Relaxed structures from a DFT study of an adlayer of SiH on Si-terminated C54-TiSi2(111)

They can include metastable forms and reference structures, such as a clean host or a free molecule. Learned potentials proposed many of the starting structures, and made any amorphous part.

A slab (HSi49Ti24), relaxed in rev-vdW-DF2 with the first 30 atoms held:
74
Lattice="11.8869 0 0 -3.2621 11.4608 0 0 0 22.5" pbc="T T F"
Si 0.07 2.651 6
Si 6.014 2.651 6
Si 2.945 6.471 6
Si 8.889 6.471 6
Si -0.123 10.292 6
Si 5.82 10.292 6
Si 3.042 1.896 6.934
Si 8.986 1.896 6.934
Si -0.026 5.716 6.934
Si 5.917 5.716 6.934
Si 2.849 9.536 6.934
Si 8.792 9.536 6.934
Ti 5.072 0.384 7.256
Ti 11.016 0.384 7.256
Ti 2.004 4.204 7.256
Ti 7.947 4.204 7.256
Ti -1.065 8.024 7.256
Ti 4.879 8.024 7.256
Ti -0.968 3.448 8.19
Ti 4.975 3.448 8.19
Ti 1.907 7.269 8.19
Ti 7.85 7.269 8.19
Ti -1.162 11.089 8.19
Ti 4.782 11.089 8.19
Si 1.062 1.936 8.512
Si 7.005 1.936 8.512
Si 3.937 5.757 8.512
Si 9.88 5.757 8.512
Si 0.868 9.577 8.512
Si 6.812 9.577 8.512
Si 9.968 1.208 9.447
Si 0.916 5.03 9.449
Si 3.995 1.21 9.464
Si 6.871 5.032 9.462
Si -2.138 8.84 9.459
Si 3.798 8.849 9.456
Si 8.867 3.433 9.73
Si 2.905 3.461 9.713
Si -0.15 7.274 9.733
Si 5.796 7.274 9.736
Si 2.715 11.104 9.717
Si 8.683 11.085 9.734
Si -0.043 2.698 10.544
Si 2.8 6.527 10.543
Si 8.749 6.487 10.538
Si 5.722 10.332 10.535
Si 5.906 2.719 10.612
Si -0.263 10.343 10.551
Ti 7.968 1.173 11.094
Ti -1.07 4.992 11.132
Ti 4.83 5.022 11.055
Ti 1.785 8.831 11.126
Ti 7.752 8.821 11.13
Ti 2 1.196 11.163
Ti 4.954 0.417 11.928
Ti 10.891 0.44 11.889
Ti 7.807 4.23 11.897
Ti 1.85 4.257 11.883
Ti -1.221 8.079 11.897
Ti 4.753 8.082 11.897
Si 3.991 2.818 12.198
Si 3.658 10.36 12.179
Si 9.759 2.714 12.284
Si 0.738 6.565 12.251
Si -2.305 10.391 12.265
Si 6.644 6.538 12.352
Si 0.206 2.603 12.904
Si 9.022 6.419 12.893
Si 3.073 6.454 12.903
Si 0.023 10.233 12.917
Si 5.98 10.243 12.902
Si 6.532 2.155 13.016
Si 5.677 4.332 13.405
H 5.375 4.693 14.827

A slab (HSi49Ti24), relaxed in rev-vdW-DF2 with the first 30 atoms held:
74
Lattice="11.8869 0 0 -3.2621 11.4608 0 0 0 22.5" pbc="T T F"
Si 0.07 2.651 6
Si 6.014 2.651 6
Si 2.945 6.471 6
Si 8.889 6.471 6
Si -0.123 10.292 6
Si 5.82 10.292 6
Si 3.042 1.896 6.934
Si 8.986 1.896 6.934
Si -0.026 5.716 6.934
Si 5.917 5.716 6.934
Si 2.849 9.536 6.934
Si 8.792 9.536 6.934
Ti 5.072 0.384 7.256
Ti 11.016 0.384 7.256
Ti 2.004 4.204 7.256
Ti 7.947 4.204 7.256
Ti -1.065 8.024 7.256
Ti 4.879 8.024 7.256
Ti -0.968 3.448 8.19
Ti 4.975 3.448 8.19
Ti 1.907 7.269 8.19
Ti 7.85 7.269 8.19
Ti -1.162 11.089 8.19
Ti 4.782 11.089 8.19
Si 1.062 1.936 8.512
Si 7.005 1.936 8.512
Si 3.937 5.757 8.512
Si 9.88 5.757 8.512
Si 0.868 9.577 8.512
Si 6.812 9.577 8.512
Si 9.913 1.219 9.443
Si 3.844 8.845 9.428
Si 3.994 1.215 9.47
Si 0.91 5.021 9.456
Si 6.878 5.026 9.454
Si -2.139 8.867 9.482
Si 2.921 3.459 9.737
Si 8.864 3.459 9.742
Si -0.171 7.266 9.734
Si 5.803 7.259 9.731
Si 2.715 11.057 9.738
Si 8.648 11.111 9.707
Si -0.078 2.694 10.541
Si 5.89 2.693 10.53
Si 2.847 6.48 10.537
Si 8.759 6.524 10.535
Si 5.703 10.344 10.524
Si -0.21 10.351 10.643
Ti 1.827 8.753 10.991
Ti 7.928 1.174 11.131
Ti -1.088 5.011 11.135
Ti 4.886 5.001 11.12
Ti 7.703 8.814 11.134
Ti 1.989 1.207 11.156
Ti 4.913 0.463 11.903
Ti 10.788 0.46 11.868
Ti 1.852 4.259 11.897
Ti 7.798 4.289 11.902
Ti 4.727 8.082 11.877
Ti -1.093 8.172 11.952
Si -2.399 10.386 12.149
Si 0.788 6.552 12.193
Si 3.796 2.779 12.287
Si 9.722 2.764 12.279
Si 6.691 6.581 12.286
Si 3.509 10.322 12.288
Si 0.168 2.618 12.898
Si 6.126 2.632 12.889
Si 3.125 6.385 12.904
Si 9.043 6.514 12.882
Si 5.876 10.25 12.882
Si -0.493 11.176 13.218
Si 1.209 9.596 13.314
H 1.608 9.246 14.715

A slab (HSi49Ti24), relaxed in rev-vdW-DF2 with the first 30 atoms held:
74
Lattice="11.8869 0 0 -3.2621 11.4608 0 0 0 22.5" pbc="T T F"
Si 0.07 2.651 6
Si 6.014 2.651 6
Si 2.945 6.471 6
Si 8.889 6.471 6
Si -0.123 10.292 6
Si 5.82 10.292 6
Si 3.042 1.896 6.934
Si 8.986 1.896 6.934
Si -0.026 5.716 6.934
Si 5.917 5.716 6.934
Si 2.849 9.536 6.934
Si 8.792 9.536 6.934
Ti 5.072 0.384 7.256
Ti 11.016 0.384 7.256
Ti 2.004 4.204 7.256
Ti 7.947 4.204 7.256
Ti -1.065 8.024 7.256
Ti 4.879 8.024 7.256
Ti -0.968 3.448 8.19
Ti 4.975 3.448 8.19
Ti 1.907 7.269 8.19
Ti 7.85 7.269 8.19
Ti -1.162 11.089 8.19
Ti 4.782 11.089 8.19
Si 1.062 1.936 8.512
Si 7.005 1.936 8.512
Si 3.937 5.757 8.512
Si 9.88 5.757 8.512
Si 0.868 9.577 8.512
Si 6.812 9.577 8.512
Si 4.004 1.21 9.454
Si 9.936 1.207 9.453
Si 0.942 5.032 9.469
Si 6.875 5.038 9.463
Si 3.796 8.845 9.452
Si -2.137 8.852 9.457
Si 2.933 3.446 9.729
Si -0.135 7.266 9.746
Si 5.79 7.275 9.713
Si 2.706 11.072 9.714
Si 8.671 11.091 9.725
Si 8.858 3.468 9.751
Si 5.877 2.709 10.546
Si 2.822 6.523 10.533
Si -0.248 10.337 10.54
Si 5.694 10.328 10.537
Si -0.028 2.688 10.553
Si 8.79 6.528 10.615
Ti 7.877 1.138 11.046
Ti 2.011 1.178 11.128
Ti 4.861 5.007 11.125
Ti 1.797 8.821 11.131
Ti 7.731 8.847 11.103
Ti -1.049 4.992 11.202
Ti 4.944 0.439 11.887
Ti 10.891 0.434 11.895
Ti 1.9 4.274 11.879
Ti -1.19 8.119 11.881
Ti 4.756 8.077 11.884
Ti 7.808 4.266 11.96
Si 9.605 2.564 12.244
Si 6.741 6.581 12.216
Si 3.64 10.377 12.248
Si 3.829 2.743 12.271
Si 0.74 6.575 12.291
Si -2.314 10.397 12.261
Si 6.181 2.559 12.907
Si 0.043 2.814 12.931
Si 3.076 6.436 12.886
Si 5.986 10.23 12.897
Si 0.024 10.261 12.9
Si 9.076 6.511 13.029
Si 9.887 4.376 13.646
H 10.162 4.285 15.117

A slab (HSi49Ti24), relaxed in rev-vdW-DF2 with the first 30 atoms held:
74
Lattice="11.8869 0 0 -3.2621 11.4608 0 0 0 22.5" pbc="T T F"
Si 0.07 2.651 6
Si 6.014 2.651 6
Si 2.945 6.471 6
Si 8.889 6.471 6
Si -0.123 10.292 6
Si 5.82 10.292 6
Si 3.042 1.896 6.934
Si 8.986 1.896 6.934
Si -0.026 5.716 6.934
Si 5.917 5.716 6.934
Si 2.849 9.536 6.934
Si 8.792 9.536 6.934
Ti 5.072 0.384 7.256
Ti 11.016 0.384 7.256
Ti 2.004 4.204 7.256
Ti 7.947 4.204 7.256
Ti -1.065 8.024 7.256
Ti 4.879 8.024 7.256
Ti -0.968 3.448 8.19
Ti 4.975 3.448 8.19
Ti 1.907 7.269 8.19
Ti 7.85 7.269 8.19
Ti -1.162 11.089 8.19
Ti 4.782 11.089 8.19
Si 1.062 1.936 8.512
Si 7.005 1.936 8.512
Si 3.937 5.757 8.512
Si 9.88 5.757 8.512
Si 0.868 9.577 8.512
Si 6.812 9.577 8.512
Si 3.969 1.219 9.443
Si -2.1 8.844 9.429
Si 9.938 1.214 9.47
Si 0.934 5.026 9.454
Si 6.854 5.021 9.457
Si 3.803 8.868 9.483
Si 2.92 3.459 9.742
Si 8.864 3.458 9.738
Si -0.141 7.258 9.731
Si 5.772 7.265 9.734
Si 2.704 11.111 9.707
Si 8.657 11.056 9.738
Si -0.055 2.692 10.53
Si 5.864 2.693 10.542
Si 2.816 6.524 10.536
Si 8.788 6.478 10.538
Si -0.24 10.344 10.523
Si 5.731 10.348 10.64
Ti 7.77 8.751 10.991
Ti 1.983 1.173 11.132
Ti -1.059 5 11.12
Ti 4.854 5.011 11.135
Ti 1.758 8.812 11.134
Ti 7.931 1.205 11.156
Ti 4.843 0.46 11.868
Ti 10.855 0.464 11.901
Ti 1.854 4.287 11.901
Ti 7.794 4.256 11.898
Ti -1.218 8.08 11.876
Ti 4.845 8.169 11.95
Si 6.732 6.552 12.193
Si 3.538 10.385 12.152
Si 3.779 2.765 12.279
Si 9.737 2.778 12.289
Si 0.746 6.579 12.285
Si -2.435 10.323 12.287
Si 0.18 2.633 12.889
Si 6.112 2.614 12.899
Si 9.07 6.379 12.903
Si 3.097 6.512 12.884
Si -0.068 10.248 12.881
Si 5.456 11.159 13.204
Si 7.17 9.592 13.317
H 7.55 9.252 14.726

A slab (H3Si51Ti24), relaxed in rev-vdW-DF2 with the first 30 atoms held:
78
Lattice="11.8869 0 0 -3.2621 11.4608 0 0 0 22.5" pbc="T T F"
Si 0.07 2.651 6
Si 6.014 2.651 6
Si 2.945 6.471 6
Si 8.889 6.471 6
Si -0.123 10.292 6
Si 5.82 10.292 6
Si 3.042 1.896 6.934
Si 8.986 1.896 6.934
Si -0.026 5.716 6.934
Si 5.917 5.716 6.934
Si 2.849 9.536 6.934
Si 8.792 9.536 6.934
Ti 5.072 0.384 7.256
Ti 11.016 0.384 7.256
Ti 2.004 4.204 7.256
Ti 7.947 4.204 7.256
Ti -1.065 8.024 7.256
Ti 4.879 8.024 7.256
Ti -0.968 3.448 8.19
Ti 4.975 3.448 8.19
Ti 1.907 7.269 8.19
Ti 7.85 7.269 8.19
Ti -1.162 11.089 8.19
Ti 4.782 11.089 8.19
Si 1.062 1.936 8.512
Si 7.005 1.936 8.512
Si 3.937 5.757 8.512
Si 9.88 5.757 8.512
Si 0.868 9.577 8.512
Si 6.812 9.577 8.512
Si 9.964 1.21 9.443
Si -2.11 8.841 9.431
Si 3.977 1.208 9.453
Si 0.919 5.023 9.451
Si 6.863 5.019 9.458
Si 3.802 8.84 9.465
Si 8.871 3.444 9.738
Si 2.919 3.462 9.727
Si -0.147 7.258 9.726
Si 5.801 7.268 9.728
Si 2.708 11.103 9.722
Si 8.679 11.074 9.753
Si -0.06 2.686 10.542
Si 2.794 6.516 10.541
Si 8.769 6.468 10.53
Si 5.879 2.709 10.637
Si -0.25 10.349 10.55
Si 5.747 10.326 10.622
Ti 7.95 1.173 11.047
Ti 4.832 5.025 11.047
Ti 7.784 8.788 11.039
Ti -1.055 5.003 11.134
Ti 1.77 8.81 11.109
Ti 1.992 1.189 11.176
Ti 4.932 0.413 11.945
Ti 10.843 0.442 11.911
Ti 7.813 4.231 11.904
Ti 1.849 4.262 11.885
Ti -1.215 8.082 11.873
Ti 4.842 8.124 11.9
Si 3.989 2.807 12.229
Si 3.642 10.349 12.178
Si 6.658 6.515 12.32
Si 0.758 6.579 12.268
Si -2.391 10.334 12.301
Si 9.716 2.716 12.355
Si 0.196 2.618 12.891
Si 9.019 6.433 12.888
Si 3.1 6.525 12.892
Si -0.042 10.264 12.914
Si 6.694 2.176 13.107
Si 6.759 9.578 13.278
Si 8.711 0.105 13.357
Si 5.597 4.248 13.381
Si 6.526 0.165 14.238
H 7.325 9.272 14.639
H 5.357 4.679 14.796
H 2.908 11.233 15.651

A slab (H3Si51Ti24), relaxed in rev-vdW-DF2 with the first 30 atoms held:
78
Lattice="11.8869 0 0 -3.2621 11.4608 0 0 0 22.5" pbc="T T F"
Si 0.07 2.651 6
Si 6.014 2.651 6
Si 2.945 6.471 6
Si 8.889 6.471 6
Si -0.123 10.292 6
Si 5.82 10.292 6
Si 3.042 1.896 6.934
Si 8.986 1.896 6.934
Si -0.026 5.716 6.934
Si 5.917 5.716 6.934
Si 2.849 9.536 6.934
Si 8.792 9.536 6.934
Ti 5.072 0.384 7.256
Ti 11.016 0.384 7.256
Ti 2.004 4.204 7.256
Ti 7.947 4.204 7.256
Ti -1.065 8.024 7.256
Ti 4.879 8.024 7.256
Ti -0.968 3.448 8.19
Ti 4.975 3.448 8.19
Ti 1.907 7.269 8.19
Ti 7.85 7.269 8.19
Ti -1.162 11.089 8.19
Ti 4.782 11.089 8.19
Si 1.062 1.936 8.512
Si 7.005 1.936 8.512
Si 3.937 5.757 8.512
Si 9.88 5.757 8.512
Si 0.868 9.577 8.512
Si 6.812 9.577 8.512
Si 9.961 1.215 9.449
Si -2.124 8.831 9.45
Si 3.993 1.192 9.451
Si 0.941 5.04 9.457
Si 6.875 5.014 9.455
Si 3.803 8.828 9.467
Si 2.892 3.433 9.698
Si 8.867 3.443 9.738
Si -0.138 7.265 9.707
Si 2.72 11.082 9.685
Si 8.68 11.073 9.73
Si 5.83 7.29 9.809
Si -0.052 2.702 10.547
Si 8.764 6.484 10.514
Si -0.266 10.325 10.539
Si 5.895 2.695 10.618
Si 5.725 10.337 10.573
Si 2.818 6.54 10.658
Ti 4.835 4.986 10.983
Ti 1.969 1.153 11.091
Ti 7.95 1.187 11.085
Ti -1.051 4.996 11.146
Ti 1.757 8.82 11.069
Ti 7.778 8.846 11.124
Ti 4.969 0.37 11.88
Ti 10.902 0.467 11.878
Ti 1.943 4.221 11.927
Ti 7.739 4.21 11.919
Ti -1.146 8.047 11.871
Ti 4.763 8.006 11.989
Si 3.671 10.307 12.144
Si 3.851 2.612 12.206
Si 9.745 2.746 12.31
Si 0.888 6.558 12.268
Si -2.304 10.364 12.268
Si 8.758 6.617 12.828
Si 0.228 2.613 12.904
Si 6.253 6.031 12.881
Si 0.029 10.229 12.901
Si 6.384 2.169 12.987
Si 5.971 10.328 12.974
Si 3.204 6.283 13.149
Si 6.945 8.164 13.534
Si 3.63 4.139 14.116
Si 5.995 4.144 14.285
H 7.201 8.365 14.996
H 3.006 3.678 15.407
H 6.543 4.073 15.684

A slab (H3Si51Ti24), relaxed in rev-vdW-DF2 with the first 30 atoms held:
78
Lattice="11.8869 0 0 -3.2621 11.4608 0 0 0 22.5" pbc="T T F"
Si 0.07 2.651 6
Si 6.014 2.651 6
Si 2.945 6.471 6
Si 8.889 6.471 6
Si -0.123 10.292 6
Si 5.82 10.292 6
Si 3.042 1.896 6.934
Si 8.986 1.896 6.934
Si -0.026 5.716 6.934
Si 5.917 5.716 6.934
Si 2.849 9.536 6.934
Si 8.792 9.536 6.934
Ti 5.072 0.384 7.256
Ti 11.016 0.384 7.256
Ti 2.004 4.204 7.256
Ti 7.947 4.204 7.256
Ti -1.065 8.024 7.256
Ti 4.879 8.024 7.256
Ti -0.968 3.448 8.19
Ti 4.975 3.448 8.19
Ti 1.907 7.269 8.19
Ti 7.85 7.269 8.19
Ti -1.162 11.089 8.19
Ti 4.782 11.089 8.19
Si 1.062 1.936 8.512
Si 7.005 1.936 8.512
Si 3.937 5.757 8.512
Si 9.88 5.757 8.512
Si 0.868 9.577 8.512
Si 6.812 9.577 8.512
Si 3.986 1.2 9.447
Si 6.918 5.033 9.43
Si 9.939 1.192 9.453
Si 0.946 5.037 9.49
Si -2.148 8.843 9.457
Si 3.798 8.844 9.462
Si 2.91 3.443 9.736
Si 8.844 3.432 9.717
Si 5.774 7.234 9.71
Si 2.72 11.086 9.735
Si 8.67 11.084 9.715
Si -0.1 7.279 9.816
Si 5.914 2.654 10.541
Si 5.677 10.32 10.53
Si -0.03 2.719 10.553
Si 2.82 6.485 10.576
Si 8.767 6.527 10.588
Si -0.265 10.323 10.572
Ti 4.911 4.922 10.978
Ti -1.121 4.978 11.013
Ti 1.978 1.18 11.09
Ti 7.943 1.165 11.124
Ti 7.706 8.828 11.101
Ti 1.806 8.848 11.172
Ti 4.924 0.432 11.901
Ti 10.904 0.431 11.891
Ti 7.829 4.261 11.912
Ti -1.261 8.059 11.916
Ti 4.722 8.083 11.885
Ti 1.932 4.37 11.959
Si 3.831 2.729 12.198
Si 9.795 2.698 12.24
Si 6.643 6.525 12.247
Si -2.327 10.364 12.229
Si 3.616 10.394 12.292
Si 0.327 2.586 12.912
Si 6.181 2.587 12.907
Si 2.448 6.9 12.884
Si 5.946 10.269 12.888
Si 8.962 6.47 13.032
Si -0.028 10.303 12.958
Si -0.096 5.732 13.201
Si 4.412 5.802 13.309
Si 0.54 7.971 13.734
Si 9.852 4.457 13.88
H 4.705 5.436 14.73
H 0.783 8.36 15.162
H 9.689 3.926 15.279

A slab (H6Si54Ti24), relaxed in rev-vdW-DF2 with the first 30 atoms held:
84
Lattice="11.8869 0 0 -3.2621 11.4608 0 0 0 22.5" pbc="T T F"
Si 0.07 2.651 6
Si 6.014 2.651 6
Si 2.945 6.471 6
Si 8.889 6.471 6
Si -0.123 10.292 6
Si 5.82 10.292 6
Si 3.042 1.896 6.934
Si 8.986 1.896 6.934
Si -0.026 5.716 6.934
Si 5.917 5.716 6.934
Si 2.849 9.536 6.934
Si 8.792 9.536 6.934
Ti 5.072 0.384 7.256
Ti 11.016 0.384 7.256
Ti 2.004 4.204 7.256
Ti 7.947 4.204 7.256
Ti -1.065 8.024 7.256
Ti 4.879 8.024 7.256
Ti -0.968 3.448 8.19
Ti 4.975 3.448 8.19
Ti 1.907 7.269 8.19
Ti 7.85 7.269 8.19
Ti -1.162 11.089 8.19
Ti 4.782 11.089 8.19
Si 1.062 1.936 8.512
Si 7.005 1.936 8.512
Si 3.937 5.757 8.512
Si 9.88 5.757 8.512
Si 0.868 9.577 8.512
Si 6.812 9.577 8.512
Si 6.879 5.003 9.427
Si -2.124 8.801 9.45
Si 3.822 8.852 9.438
Si 4.012 1.185 9.462
Si 9.965 1.175 9.454
Si 0.959 5.027 9.468
Si 2.919 3.44 9.748
Si 8.845 3.418 9.679
Si -0.146 7.245 9.744
Si 5.778 7.249 9.657
Si 2.744 11.094 9.689
Si 8.729 11.09 9.813
Si -0.289 10.322 10.508
Si -0.013 2.674 10.591
Si 5.863 2.662 10.601
Si 2.792 6.526 10.628
Si 5.72 10.344 10.645
Si 8.774 6.486 10.691
Ti 7.72 8.788 10.93
Ti 7.933 1.176 11.029
Ti -1.118 4.93 10.994
Ti 4.852 4.987 11.02
Ti 1.825 8.893 11.084
Ti 2.04 1.23 11.197
Ti 5.043 0.329 11.9
Ti 7.804 4.122 11.886
Ti 1.856 4.287 11.922
Ti 4.903 8.02 11.879
Ti 10.925 0.319 11.989
Ti -1.243 7.927 11.967
Si 9.855 2.636 12.122
Si 6.769 6.402 12.142
Si 3.984 2.718 12.266
Si 3.807 10.326 12.255
Si 1.103 6.917 12.453
Si -2.727 9.771 12.796
Si -0.162 10.269 12.837
Si 6.457 2.102 13.006
Si 0.326 2.496 13.008
Si 3.61 5.968 12.988
Si 9.383 5.7 13.074
Si 6.21 10.016 13.124
Si 5.67 4.325 13.384
Si -0.129 5.228 13.397
Si 2.927 8.252 13.435
Si 1.287 0.372 13.581
Si 6.58 7.854 14.068
Si 8.949 7.779 14.183
H 5.481 4.655 14.837
H -0.165 5.266 14.896
H 2.692 8.602 14.873
H 1.488 0.453 15.065
H 5.95 7.424 15.371
H 9.482 7.821 15.59

A slab (H6Si54Ti24), relaxed in rev-vdW-DF2 with the first 30 atoms held:
84
Lattice="11.8869 0 0 -3.2621 11.4608 0 0 0 22.5" pbc="T T F"
Si 0.07 2.651 6
Si 6.014 2.651 6
Si 2.945 6.471 6
Si 8.889 6.471 6
Si -0.123 10.292 6
Si 5.82 10.292 6
Si 3.042 1.896 6.934
Si 8.986 1.896 6.934
Si -0.026 5.716 6.934
Si 5.917 5.716 6.934
Si 2.849 9.536 6.934
Si 8.792 9.536 6.934
Ti 5.072 0.384 7.256
Ti 11.016 0.384 7.256
Ti 2.004 4.204 7.256
Ti 7.947 4.204 7.256
Ti -1.065 8.024 7.256
Ti 4.879 8.024 7.256
Ti -0.968 3.448 8.19
Ti 4.975 3.448 8.19
Ti 1.907 7.269 8.19
Ti 7.85 7.269 8.19
Ti -1.162 11.089 8.19
Ti 4.782 11.089 8.19
Si 1.062 1.936 8.512
Si 7.005 1.936 8.512
Si 3.937 5.757 8.512
Si 9.88 5.757 8.512
Si 0.868 9.577 8.512
Si 6.812 9.577 8.512
Si 4.011 1.202 9.436
Si 6.876 5.003 9.447
Si 3.811 8.825 9.441
Si 9.969 1.214 9.473
Si 0.941 5.036 9.451
Si -2.144 8.834 9.461
Si 8.873 3.435 9.747
Si 2.923 3.456 9.689
Si -0.147 7.276 9.686
Si 5.805 7.251 9.726
Si 2.708 11.066 9.708
Si 8.657 11.084 9.733
Si 5.707 10.306 10.524
Si 2.861 6.519 10.639
Si 8.743 6.487 10.553
Si -0.249 10.32 10.579
Si -0.065 2.697 10.656
Si 5.938 2.695 10.667
Ti 7.91 1.101 11.043
Ti 1.794 8.831 11.035
Ti 2.017 1.175 11.093
Ti 4.907 5.004 11.071
Ti -1.054 5.059 11.074
Ti 7.717 8.801 11.115
Ti 4.899 0.345 11.896
Ti 10.889 0.43 11.94
Ti 1.99 4.224 11.893
Ti 7.825 4.174 11.914
Ti -1.133 8.017 11.886
Ti 4.769 8.033 11.893
Si 3.904 2.658 12.087
Si 0.904 6.543 12.23
Si -2.279 10.291 12.211
Si 3.635 10.306 12.197
Si 6.697 6.498 12.32
Si 10.141 3.077 12.494
Si 9.077 6.394 12.912
Si 5.998 10.145 12.901
Si 0.266 9.807 12.993
Si 6.523 1.966 13.069
Si 0.734 2.155 13.108
Si 3.241 6.354 13.107
Si 8.918 1.354 13.428
Si -0.009 4.409 13.462
Si 2.707 0.547 13.651
Si 6.057 4.246 13.805
Si 3.707 4.183 13.95
Si 0.42 0.118 14.218
H 3.441 1.229 14.777
H 8.813 1.364 14.925
H -0.232 4.831 14.882
H 6.564 4.663 15.162
H 3.296 3.799 15.35
H 8.586 11.175 15.601

A slab (H6Si54Ti24), relaxed in rev-vdW-DF2 with the first 30 atoms held:
84
Lattice="11.8869 0 0 -3.2621 11.4608 0 0 0 22.5" pbc="T T F"
Si 0.07 2.651 6
Si 6.014 2.651 6
Si 2.945 6.471 6
Si 8.889 6.471 6
Si -0.123 10.292 6
Si 5.82 10.292 6
Si 3.042 1.896 6.934
Si 8.986 1.896 6.934
Si -0.026 5.716 6.934
Si 5.917 5.716 6.934
Si 2.849 9.536 6.934
Si 8.792 9.536 6.934
Ti 5.072 0.384 7.256
Ti 11.016 0.384 7.256
Ti 2.004 4.204 7.256
Ti 7.947 4.204 7.256
Ti -1.065 8.024 7.256
Ti 4.879 8.024 7.256
Ti -0.968 3.448 8.19
Ti 4.975 3.448 8.19
Ti 1.907 7.269 8.19
Ti 7.85 7.269 8.19
Ti -1.162 11.089 8.19
Ti 4.782 11.089 8.19
Si 1.062 1.936 8.512
Si 7.005 1.936 8.512
Si 3.937 5.757 8.512
Si 9.88 5.757 8.512
Si 0.868 9.577 8.512
Si 6.812 9.577 8.512
Si 4.022 1.188 9.438
Si 9.94 1.206 9.444
Si 0.939 4.997 9.444
Si -2.126 8.839 9.438
Si 6.856 5.008 9.451
Si 3.835 8.848 9.46
Si 2.923 3.431 9.726
Si 8.883 3.473 9.729
Si -0.151 7.248 9.703
Si 5.787 7.263 9.729
Si 2.723 11.075 9.737
Si 8.67 11.088 9.685
Si 2.812 6.471 10.528
Si 5.875 2.705 10.559
Si 8.76 6.492 10.607
Si 5.665 10.343 10.62
Si -0.076 2.653 10.661
Si -0.204 10.288 10.681
Ti 1.818 8.762 11.04
Ti 7.721 8.813 11.023
Ti 2.064 1.173 11.085
Ti 7.942 1.26 11.082
Ti -1.047 5.019 11.054
Ti 4.866 5.025 11.152
Ti 4.913 0.356 11.908
Ti 10.98 0.364 11.889
Ti 1.88 4.199 11.915
Ti 7.81 4.186 11.906
Ti -1.177 7.998 11.882
Ti 4.708 8.093 11.899
Si -2.25 10.261 12.145
Si 3.869 2.718 12.24
Si 6.824 6.575 12.197
Si 9.915 2.73 12.346
Si 0.776 6.513 12.259
Si 3.944 10.709 12.413
Si 6.189 2.507 12.935
Si 3.123 6.349 12.893
Si 9.442 5.909 12.992
Si 6.412 9.73 12.994
Si 0.801 2.109 13.114
Si 0.424 9.545 13.145
Si -0.365 4.189 13.412
Si 8.608 8.132 13.354
Si 9.032 0.577 13.451
Si 2.752 9.076 13.5
Si 2.888 0.352 13.684
Si 0.576 0.059 14.169
H -0.476 4.629 14.846
H 8.365 8.449 14.804
H 8.742 0.908 14.884
H 3.521 1.059 14.858
H 2.917 9.061 14.989
H -3.153 11.144 15.558

A slab (H9Si57Ti24), relaxed in rev-vdW-DF2 with the first 30 atoms held:
90
Lattice="11.8869 0 0 -3.2621 11.4608 0 0 0 22.5" pbc="T T F"
Si 0.07 2.651 6
Si 6.014 2.651 6
Si 2.945 6.471 6
Si 8.889 6.471 6
Si -0.123 10.292 6
Si 5.82 10.292 6
Si 3.042 1.896 6.934
Si 8.986 1.896 6.934
Si -0.026 5.716 6.934
Si 5.917 5.716 6.934
Si 2.849 9.536 6.934
Si 8.792 9.536 6.934
Ti 5.072 0.384 7.256
Ti 11.016 0.384 7.256
Ti 2.004 4.204 7.256
Ti 7.947 4.204 7.256
Ti -1.065 8.024 7.256
Ti 4.879 8.024 7.256
Ti -0.968 3.448 8.19
Ti 4.975 3.448 8.19
Ti 1.907 7.269 8.19
Ti 7.85 7.269 8.19
Ti -1.162 11.089 8.19
Ti 4.782 11.089 8.19
Si 1.062 1.936 8.512
Si 7.005 1.936 8.512
Si 3.937 5.757 8.512
Si 9.88 5.757 8.512
Si 0.868 9.577 8.512
Si 6.812 9.577 8.512
Si 4.007 1.188 9.433
Si 9.978 1.218 9.447
Si 0.946 5.03 9.443
Si 6.894 4.97 9.442
Si -2.132 8.832 9.429
Si 3.828 8.814 9.461
Si 2.909 3.427 9.687
Si 8.874 3.426 9.731
Si -0.159 7.289 9.726
Si 2.713 11.068 9.681
Si 8.67 11.097 9.703
Si 5.837 7.244 9.776
Si -0.051 2.672 10.634
Si 8.697 6.451 10.594
Si -0.242 10.304 10.617
Si 5.732 10.346 10.556
Si 5.909 2.659 10.685
Si 2.87 6.537 10.657
Ti 4.86 4.971 10.943
Ti 7.921 1.132 10.999
Ti -1.054 5.029 11.024
Ti 7.745 8.882 10.982
Ti 2.03 1.162 11.073
Ti 1.829 8.836 11.117
Ti 4.929 0.3 11.88
Ti 10.91 0.418 11.908
Ti 2.055 4.225 11.925
Ti 4.85 7.994 11.947
Ti 7.775 4.029 11.97
Ti -1.299 7.916 11.97
Si 3.761 10.335 12.07
Si 3.948 2.615 12.157
Si 0.853 6.497 12.197
Si -2.25 10.297 12.164
Si 10.136 3.027 12.435
Si 6.384 5.964 12.841
Si 6.219 10.021 12.936
Si 9.19 5.874 12.971
Si 6.542 1.81 13.107
Si 0.765 2.108 13.09
Si 3.62 6.017 13.146
Si 0.365 9.701 13.098
Si 7.723 7.878 13.31
Si 8.949 1.284 13.402
Si -0.013 4.345 13.422
Si 2.748 0.451 13.612
Si 2.532 8.171 13.61
Si 0.423 0.064 14.174
Si 3.812 3.933 14.184
Si 6.195 3.925 14.211
Si 0.279 7.665 14.239
H 3.207 8.938 14.72
H 3.426 1.118 14.786
H -0.307 4.759 14.837
H 7.754 8.288 14.759
H 8.915 1.368 14.901
H 3.182 3.623 15.518
H 8.61 11.074 15.55
H 6.738 3.967 15.615
H -0.216 7.271 15.611
